Relaxed structures: Ni(001) on Ga2O3(0001) (corundum structure)

The metal film is strained to fit the substrate, and the learned potential PET-MAD placed it. DFT then relaxed the substrate's upper half and the film's two nearest planes, with the rest of the film rigid.

The substrate's slab alone (32 Ga and 48 O atoms), relaxed in r2SCAN+rVV10:
80
Lattice="4.9745 0 0 0 17.2321 0 0 0 25.2293" pbc="T T F"
Ga 4.972 2.869 5.5
Ga 2.485 7.177 5.5
Ga 4.972 11.486 5.5
Ga 2.485 15.793 5.5
O 1.656 0.123 5.609
O 4.035 1.371 5.609
O 1.764 2.808 5.609
O 4.143 4.431 5.609
O 1.548 5.679 5.609
O 4.252 7.115 5.609
O 1.656 8.739 5.609
O 4.035 9.987 5.609
O 1.764 11.424 5.609
O 4.143 13.047 5.609
O 1.548 14.295 5.609
O 4.252 15.732 5.609
Ga 2.485 4.306 6.5
Ga 4.973 8.614 6.5
Ga 2.485 12.922 6.5
Ga 4.973 17.23 6.5
Ga 2.486 1.434 6.855
Ga 4.973 5.742 6.855
Ga 2.486 10.05 6.855
Ga 4.973 14.358 6.855
O 3.435 0.001 7.846
O 0.77 1.33 7.846
O 3.254 2.973 7.846
O 0.948 4.309 7.846
O 3.257 5.638 7.846
O 0.767 7.281 7.846
O 3.435 8.617 7.846
O 0.77 9.946 7.846
O 3.254 11.589 7.846
O 0.948 12.925 7.846
O 3.257 14.254 7.846
O 0.767 15.897 7.846
Ga 0 2.872 8.686
Ga 2.487 7.18 8.686
Ga 0 11.488 8.686
Ga 2.487 15.796 8.686
Ga 0 0 9.24
Ga 2.487 4.308 9.24
Ga 0 8.616 9.24
Ga 2.487 12.924 9.24
O 4.205 1.537 10.103
O 1.54 2.873 10.102
O 4.203 4.205 10.102
O 1.718 5.845 10.103
O 4.027 7.181 10.102
O 1.716 8.513 10.102
O 4.205 10.153 10.103
O 1.54 11.489 10.102
O 4.203 12.821 10.102
O 1.718 14.461 10.103
O 4.027 15.797 10.102
O 1.716 17.129 10.102
Ga 2.487 1.435 11.093
Ga 0 5.744 11.093
Ga 2.487 10.052 11.093
Ga 0 14.36 11.093
Ga 0 2.871 11.454
Ga 2.487 7.179 11.454
Ga 0 11.488 11.454
Ga 2.487 15.796 11.454
O 3.207 0.063 12.338
O 0.938 1.498 12.338
O 3.316 2.745 12.338
O 0.72 4.371 12.338
O 3.425 5.806 12.338
O 0.828 7.054 12.338
O 3.207 8.679 12.338
O 0.938 10.114 12.338
O 3.316 11.362 12.338
O 0.72 12.987 12.338
O 3.425 14.422 12.338
O 0.828 15.67 12.338
Ga 0 -0.001 12.436
Ga 2.487 4.307 12.436
Ga 0 8.616 12.436
Ga 2.487 12.924 12.436

The strained film alone (56 Ni atoms), relaxed in r2SCAN+rVV10:
56
Lattice="4.9745 0 0 0 17.2321 0 0 0 25.2293" pbc="T T F"
Ni 0.535 1.811 14.769
Ni 3.022 1.811 14.769
Ni 0.535 4.273 14.769
Ni 3.022 4.273 14.769
Ni 0.535 6.734 14.769
Ni 3.022 6.734 14.769
Ni 0.535 9.196 14.769
Ni 3.022 9.196 14.769
Ni 0.535 11.658 14.769
Ni 3.022 11.658 14.769
Ni 0.535 14.12 14.769
Ni 3.022 14.12 14.769
Ni 0.535 16.581 14.769
Ni 3.022 16.581 14.769
Ni 1.779 0.58 16.419
Ni 4.266 0.58 16.419
Ni 1.779 3.042 16.419
Ni 4.266 3.042 16.419
Ni 1.779 5.503 16.419
Ni 4.266 5.503 16.419
Ni 1.779 7.965 16.419
Ni 4.266 7.965 16.419
Ni 1.779 10.427 16.419
Ni 4.266 10.427 16.419
Ni 1.779 12.889 16.419
Ni 4.266 12.889 16.419
Ni 1.779 15.35 16.419
Ni 4.266 15.35 16.419
Ni 0.534 1.81 18.168
Ni 3.021 1.81 18.168
Ni 0.534 4.271 18.168
Ni 3.021 4.271 18.168
Ni 0.534 6.733 18.168
Ni 3.021 6.733 18.168
Ni 0.534 9.195 18.168
Ni 3.021 9.195 18.168
Ni 0.534 11.656 18.168
Ni 3.021 11.656 18.168
Ni 0.534 14.118 18.168
Ni 3.021 14.118 18.168
Ni 0.534 16.58 18.168
Ni 3.021 16.58 18.168
Ni 1.778 0.579 19.901
Ni 4.265 0.579 19.901
Ni 1.778 3.041 19.901
Ni 4.265 3.041 19.901
Ni 1.778 5.502 19.901
Ni 4.265 5.502 19.901
Ni 1.778 7.964 19.901
Ni 4.265 7.964 19.901
Ni 1.778 10.426 19.901
Ni 4.265 10.426 19.901
Ni 1.778 12.887 19.901
Ni 4.265 12.887 19.901
Ni 1.778 15.349 19.901
Ni 4.265 15.349 19.901
